Relaxed crystal structures

NiSi2Sb (P4/nmm), relaxed in r2SCAN+rVV10:
{"group": "P4/nmm", "origin": 2, "cell": {"a": 3.812, "c": 9.093}, "sites": [["Ni", "2c", 0.25, 0.25, 0.0204], ["Si", "4f", 0.75, 0.25, 0.1676], ["Sb", "2c", 0.25, 0.25, 0.5974]]}

NiSi2Sb (P3m1), relaxed in r2SCAN+rVV10:
{"group": "P3m1", "cell": {"a": 3.877, "c": 11.691}, "sites": [["Sb", "1c", "2/3", "1/3", 0], ["Ni", "1a", 0, 0, 0.1117], ["Si", "1b", "1/3", "2/3", 0.1566], ["Si", "1a", 0, 0, 0.3063], ["Ni", "1b", "1/3", "2/3", 0.3533], ["Si", "1c", "2/3", "1/3", 0.4148], ["Si", "1c", "2/3", "1/3", 0.6134], ["Sb", "1a", 0, 0, 0.7201]]}

NiSi2Sb (P3m1), relaxed in r2SCAN+rVV10:
{"group": "P3m1", "cell": {"a": 3.86, "c": 115.032}, "sites": [["Sb", "1c", "2/3", "1/3", 0.0242], ["Ni", "1a", 0, 0, 0.0352], ["Si", "1b", "1/3", "2/3", 0.0411], ["Si", "1a", 0, 0, 0.0547], ["Ni", "1b", "1/3", "2/3", 0.0616], ["Si", "1c", "2/3", "1/3", 0.0679], ["Si", "1b", "1/3", "2/3", 0.0817], ["Ni", "1c", "2/3", "1/3", 0.0882], ["Si", "1a", 0, 0, 0.0947], ["Si", "1c", "2/3", "1/3", 0.1084], ["Ni", "1a", 0, 0, 0.1149], ["Si", "1b", "1/3", "2/3", 0.1214], ["Si", "1a", 0, 0, 0.1351], ["Ni", "1b", "1/3", "2/3", 0.1416], ["Si", "1c", "2/3", "1/3", 0.1481], ["Si", "1b", "1/3", "2/3", 0.1618], ["Ni", "1c", "2/3", "1/3", 0.1683], ["Si", "1a", 0, 0, 0.1748], ["Si", "1c", "2/3", "1/3", 0.1885], ["Ni", "1a", 0, 0, 0.195], ["Si", "1b", "1/3", "2/3", 0.2015], ["Si", "1a", 0, 0, 0.2152], ["Ni", "1b", "1/3", "2/3", 0.2217], ["Si", "1c", "2/3", "1/3", 0.2282], ["Si", "1b", "1/3", "2/3", 0.2419], ["Ni", "1c", "2/3", "1/3", 0.2484], ["Si", "1a", 0, 0, 0.2549], ["Si", "1c", "2/3", "1/3", 0.2686], ["Ni", "1a", 0, 0, 0.2751], ["Si", "1b", "1/3", "2/3", 0.2816], ["Si", "1a", 0, 0, 0.2953], ["Ni", "1b", "1/3", "2/3", 0.3018], ["Si", "1c", "2/3", "1/3", 0.3083], ["Si", "1b", "1/3", "2/3", 0.322], ["Ni", "1c", "2/3", "1/3", 0.3285], ["Si", "1a", 0, 0, 0.335], ["Si", "1c", "2/3", "1/3", 0.3487], ["Ni", "1a", 0, 0, 0.3552], ["Si", "1b", "1/3", "2/3", 0.3617], ["Si", "1a", 0, 0, 0.3754], ["Ni", "1b", "1/3", "2/3", 0.3819], ["Si", "1c", "2/3", "1/3", 0.3884], ["Si", "1b", "1/3", "2/3", 0.4021], ["Ni", "1c", "2/3", "1/3", 0.4086], ["Si", "1a", 0, 0, 0.4151], ["Si", "1c", "2/3", "1/3", 0.4288], ["Ni", "1a", 0, 0, 0.4353], ["Si", "1b", "1/3", "2/3", 0.4418], ["Si", "1a", 0, 0, 0.4555], ["Ni", "1b", "1/3", "2/3", 0.462], ["Si", "1c", "2/3", "1/3", 0.4685], ["Si", "1b", "1/3", "2/3", 0.4822], ["Ni", "1c", "2/3", "1/3", 0.4887], ["Si", "1a", 0, 0, 0.4951], ["Si", "1c", "2/3", "1/3", 0.509], ["Ni", "1a", 0, 0, 0.5152], ["Si", "1b", "1/3", "2/3", 0.5217], ["Si", "1a", 0, 0, 0.5363], ["Ni", "1b", "1/3", "2/3", 0.5411], ["Si", "1c", "2/3", "1/3", 0.5482], ["Si", "1c", "2/3", "1/3", 0.5687], ["Sb", "1b", "1/3", "2/3", 0.5796], ["Sb", "1c", "2/3", "1/3", 0.6096], ["Sb", "1a", 0, 0, 0.6245], ["Sb", "1b", "1/3", "2/3", 0.6565], ["Sb", "1c", "2/3", "1/3", 0.6713], ["Sb", "1a", 0, 0, 0.7037], ["Sb", "1b", "1/3", "2/3", 0.7185], ["Sb", "1c", "2/3", "1/3", 0.7509], ["Sb", "1a", 0, 0, 0.7657], ["Sb", "1b", "1/3", "2/3", 0.7981], ["Sb", "1c", "2/3", "1/3", 0.8129], ["Sb", "1a", 0, 0, 0.8452], ["Sb", "1b", "1/3", "2/3", 0.86], ["Sb", "1c", "2/3", "1/3", 0.8924], ["Sb", "1a", 0, 0, 0.9072], ["Sb", "1b", "1/3", "2/3", 0.9394], ["Sb", "1c", "2/3", "1/3", 0.9541], ["Sb", "1a", 0, 0, 0.9852], ["Sb", "1b", "1/3", "2/3", 1]]}

NiSi2Sb (P21/m), relaxed in r2SCAN+rVV10:
{"group": "P2_1/m", "cell": {"a": 6.439, "b": 3.919, "c": 55.806, "beta": 91.8}, "sites": [["Ni", "2e", 0.4307, 0.25, 0.0277], ["Ni", "2e", 0.931, 0.75, 0.0276], ["Ni", "2e", 0.7928, 0.25, 0.0829], ["Ni", "2e", 0.2918, 0.75, 0.0832], ["Ni", "2e", 0.1528, 0.25, 0.1388], ["Ni", "2e", 0.6547, 0.75, 0.138], ["Ni", "2e", 0.5178, 0.25, 0.1929], ["Ni", "2e", 1.0125, 0.75, 0.1945], ["Ni", "2e", 0.8754, 0.25, 0.2498], ["Ni", "2e", 0.3773, 0.75, 0.2472], ["Si", "2e", 0.0879, 0.25, 0.014], ["Si", "2e", 0.5879, 0.75, 0.014], ["Si", "2e", 0.4493, 0.25, 0.0694], ["Si", "2e", 0.9495, 0.75, 0.0692], ["Si", "2e", 0.8113, 0.25, 0.1245], ["Si", "2e", 0.3104, 0.75, 0.1249], ["Si", "2e", 0.1718, 0.25, 0.1805], ["Si", "2e", 0.673, 0.75, 0.1797], ["Si", "2e", 0.5335, 0.25, 0.2348], ["Si", "2e", 1.0308, 0.75, 0.2369], ["Si", "2e", 0.774, 0.25, 0.0413], ["Si", "2e", 0.2735, 0.75, 0.0415], ["Si", "2e", 0.1348, 0.25, 0.097], ["Si", "2e", 0.6357, 0.75, 0.0966], ["Si", "2e", 0.4979, 0.25, 0.1518], ["Si", "2e", 0.9957, 0.75, 0.1525], ["Si", "2e", 0.857, 0.25, 0.2083], ["Si", "2e", 0.3589, 0.75, 0.2068], ["Si", "2e", 0.2238, 0.25, 0.2612], ["Si", "2e", 0.7053, 0.75, 0.2638], ["Sb", "2e", 0.8041, 0.25, 0.2968], ["Sb", "2e", 0.3519, 0.25, 0.3072], ["Sb", "2e", 0.3131, 0.75, 0.3448], ["Sb", "2e", 0.862, 0.75, 0.3498], ["Sb", "2e", 0.8559, 0.25, 0.3871], ["Sb", "2e", 0.4042, 0.25, 0.3932], ["Sb", "2e", 0.4011, 0.75, 0.4309], ["Sb", "2e", 0.9523, 0.75, 0.4375], ["Sb", "2e", 0.9508, 0.25, 0.4748], ["Sb", "2e", 0.5008, 0.25, 0.4813]]}

NiSi2Sb (C2/m), relaxed in r2SCAN+rVV10:
{"group": "C2/m", "cell": {"a": 139.053, "b": 3.894, "c": 5.227, "beta": 88.83}, "sites": [["Ni", "4i", 0.7431, 0, 0.2537], ["Si", "4i", 0.2431, 0, 0.0059], ["Si", "4i", 0.2431, 0, 0.5016], ["Ni", "4i", 0.2294, 0, 0.7611], ["Si", "4i", 0.7294, 0, 0.0092], ["Si", "4i", 0.7294, 0, 0.5132], ["Ni", "4i", 0.7156, 0, 0.2686], ["Si", "4i", 0.2156, 0, 0.0207], ["Si", "4i", 0.2156, 0, 0.5167], ["Ni", "4i", 0.2019, 0, 0.7763], ["Si", "4i", 0.7019, 0, 0.0242], ["Si", "4i", 0.7019, 0, 0.5285], ["Ni", "4i", 0.6881, 0, 0.2841], ["Si", "4i", 0.1881, 0, 0.0363], ["Si", "4i", 0.1881, 0, 0.5317], ["Ni", "4i", 0.1744, 0, 0.7918], ["Si", "4i", 0.6744, 0, 0.0391], ["Si", "4i", 0.6744, 0, 0.5437], ["Ni", "4i", 0.6607, 0, 0.2989], ["Si", "4i", 0.1606, 0, 0.0516], ["Si", "4i", 0.1606, 0, 0.5464], ["Ni", "4i", 0.1469, 0, 0.8063], ["Si", "4i", 0.6469, 0, 0.0532], ["Si", "4i", 0.6469, 0, 0.5584], ["Ni", "4i", 0.6335, 0, 0.3124], ["Si", "4i", 0.1328, 0, 0.0653], ["Si", "4i", 0.133, 0, 0.565], ["Ni", "4i", 0.1194, 0, 0.8219], ["Si", "4i", 0.6189, 0, 0.0807], ["Si", "4i", 0.6197, 0, 0.5733], ["Sb", "4i", 0.0114, 0, -0.0735], ["Sb", "4i", 0.5111, 0, 0.5348], ["Sb", "4i", 0.5334, 0, 0.3895], ["Sb", "4i", 0.033, 0, 0.9987], ["Sb", "4i", 0.056, 0, 0.8416], ["Sb", "4i", 0.5556, 0, 0.4486], ["Sb", "4i", 0.5777, 0, 0.2983], ["Sb", "4i", 0.0773, 0, 0.9098], ["Sb", "4i", 0.1012, 0, 0.7158], ["Sb", "4i", 0.6002, 0, 0.3152]]}

NiSi2Sb (P3m1), relaxed in r2SCAN+rVV10:
{"group": "P3m1", "cell": {"a": 3.858, "c": 110.149}, "sites": [["Sb", "1c", "2/3", "1/3", 0], ["Ni", "1a", 0, 0, 0.0118], ["Si", "1b", "1/3", "2/3", 0.0177], ["Si", "1a", 0, 0, 0.0321], ["Ni", "1b", "1/3", "2/3", 0.0393], ["Si", "1c", "2/3", "1/3", 0.0458], ["Si", "1b", "1/3", "2/3", 0.0602], ["Ni", "1c", "2/3", "1/3", 0.067], ["Si", "1a", 0, 0, 0.0738], ["Si", "1c", "2/3", "1/3", 0.0881], ["Ni", "1a", 0, 0, 0.0949], ["Si", "1b", "1/3", "2/3", 0.1017], ["Si", "1a", 0, 0, 0.116], ["Ni", "1b", "1/3", "2/3", 0.1228], ["Si", "1c", "2/3", "1/3", 0.1296], ["Si", "1b", "1/3", "2/3", 0.1439], ["Ni", "1c", "2/3", "1/3", 0.1507], ["Si", "1a", 0, 0, 0.1575], ["Si", "1c", "2/3", "1/3", 0.1718], ["Ni", "1a", 0, 0, 0.1786], ["Si", "1b", "1/3", "2/3", 0.1854], ["Si", "1a", 0, 0, 0.1997], ["Ni", "1b", "1/3", "2/3", 0.2065], ["Si", "1c", "2/3", "1/3", 0.2133], ["Si", "1b", "1/3", "2/3", 0.2276], ["Ni", "1c", "2/3", "1/3", 0.2344], ["Si", "1a", 0, 0, 0.2412], ["Si", "1c", "2/3", "1/3", 0.2555], ["Ni", "1a", 0, 0, 0.2623], ["Si", "1b", "1/3", "2/3", 0.2691], ["Si", "1a", 0, 0, 0.2834], ["Ni", "1b", "1/3", "2/3", 0.2902], ["Si", "1c", "2/3", "1/3", 0.297], ["Si", "1b", "1/3", "2/3", 0.3112], ["Ni", "1c", "2/3", "1/3", 0.318], ["Si", "1a", 0, 0, 0.3249], ["Si", "1c", "2/3", "1/3", 0.3391], ["Ni", "1a", 0, 0, 0.3459], ["Si", "1b", "1/3", "2/3", 0.3527], ["Si", "1a", 0, 0, 0.367], ["Ni", "1b", "1/3", "2/3", 0.3738], ["Si", "1c", "2/3", "1/3", 0.3806], ["Si", "1b", "1/3", "2/3", 0.3949], ["Ni", "1c", "2/3", "1/3", 0.4017], ["Si", "1a", 0, 0, 0.4085], ["Si", "1c", "2/3", "1/3", 0.4228], ["Ni", "1a", 0, 0, 0.4296], ["Si", "1b", "1/3", "2/3", 0.4364], ["Si", "1a", 0, 0, 0.4507], ["Ni", "1b", "1/3", "2/3", 0.4575], ["Si", "1c", "2/3", "1/3", 0.4643], ["Si", "1b", "1/3", "2/3", 0.4786], ["Ni", "1c", "2/3", "1/3", 0.4854], ["Si", "1a", 0, 0, 0.4922], ["Si", "1c", "2/3", "1/3", 0.5066], ["Ni", "1a", 0, 0, 0.5132], ["Si", "1b", "1/3", "2/3", 0.5199], ["Si", "1a", 0, 0, 0.535], ["Ni", "1b", "1/3", "2/3", 0.5402], ["Si", "1c", "2/3", "1/3", 0.5474], ["Si", "1c", "2/3", "1/3", 0.5685], ["Sb", "1a", 0, 0, 0.5798], ["Sb", "1c", "2/3", "1/3", 0.6092], ["Sb", "1a", 0, 0, 0.6248], ["Sb", "1c", "2/3", "1/3", 0.6531], ["Sb", "1a", 0, 0, 0.6687], ["Sb", "1c", "2/3", "1/3", 0.6961], ["Sb", "1a", 0, 0, 0.7118], ["Sb", "1c", "2/3", "1/3", 0.7394], ["Sb", "1a", 0, 0, 0.755], ["Sb", "1c", "2/3", "1/3", 0.7826], ["Sb", "1a", 0, 0, 0.7983], ["Sb", "1c", "2/3", "1/3", 0.826], ["Sb", "1a", 0, 0, 0.8416], ["Sb", "1c", "2/3", "1/3", 0.8691], ["Sb", "1a", 0, 0, 0.8847], ["Sb", "1c", "2/3", "1/3", 0.9123], ["Sb", "1a", 0, 0, 0.9279], ["Sb", "1c", "2/3", "1/3", 0.956], ["Sb", "1a", 0, 0, 0.9718]]}

NiSi2Sb (P-3), relaxed in r2SCAN+rVV10:
{"group": "P-3", "cell": {"a": 7.486, "c": 30.739}, "sites": [["Ni", "1a", 0, 0, 0], ["Ni", "3e", 0.5, 0, 0], ["Si", "2d", "2/3", "1/3", 0.0258], ["Si", "6g", 0.1667, 0.333, 0.0258], ["Si", "2c", 0, 0, 0.0763], ["Si", "6g", 0.4984, 0, 0.0763], ["Ni", "2d", "2/3", "1/3", 0.1005], ["Ni", "6g", 0.1688, 0.3325, 0.1007], ["Si", "2d", "1/3", "2/3", 0.127], ["Si", "6g", 0.3341, 0.1646, 0.1279], ["Si", "2d", "2/3", "1/3", 0.18], ["Si", "6g", 0.1722, 0.3336, 0.1797], ["Ni", "2d", "1/3", "2/3", 0.1992], ["Ni", "6g", 0.3351, 0.16, 0.2009], ["Si", "2c", 0, 0, 0.2269], ["Si", "6g", 0.5057, -0.002, 0.2299], ["Sb", "2c", 0, 0, 0.3098], ["Sb", "6g", 0.3874, 0.46, 0.3131], ["Sb", "2c", 0, 0, 0.4157], ["Sb", "2d", "1/3", "2/3", 0.4128], ["Sb", "2d", "2/3", "1/3", 0.4094], ["Sb", "6g", 0.3415, 0.0059, 0.4623]]}

NiSi2Sb (R-3m), relaxed in r2SCAN+rVV10:
{"group": "R-3m", "cell": {"a": 3.854, "c": 134.992}, "sites": [["Ni", "6c", 0, 0, 0.0342], ["Ni", "6c", 0, 0, 0.2765], ["Ni", "6c", 0, 0, 0.3447], ["Ni", "6c", 0, 0, 0.4126], ["Si", "6c", 0, 0, 0.017], ["Si", "6c", 0, 0, 0.0514], ["Si", "6c", 0, 0, 0.259], ["Si", "6c", 0, 0, 0.2936], ["Si", "6c", 0, 0, 0.3275], ["Si", "6c", 0, 0, 0.3619], ["Si", "6c", 0, 0, 0.396], ["Si", "6c", 0, 0, 0.4914], ["Sb", "6c", 0, 0, 0.0888], ["Sb", "6c", 0, 0, 0.123], ["Sb", "6c", 0, 0, 0.1845], ["Sb", "6c", 0, 0, 0.2231]]}
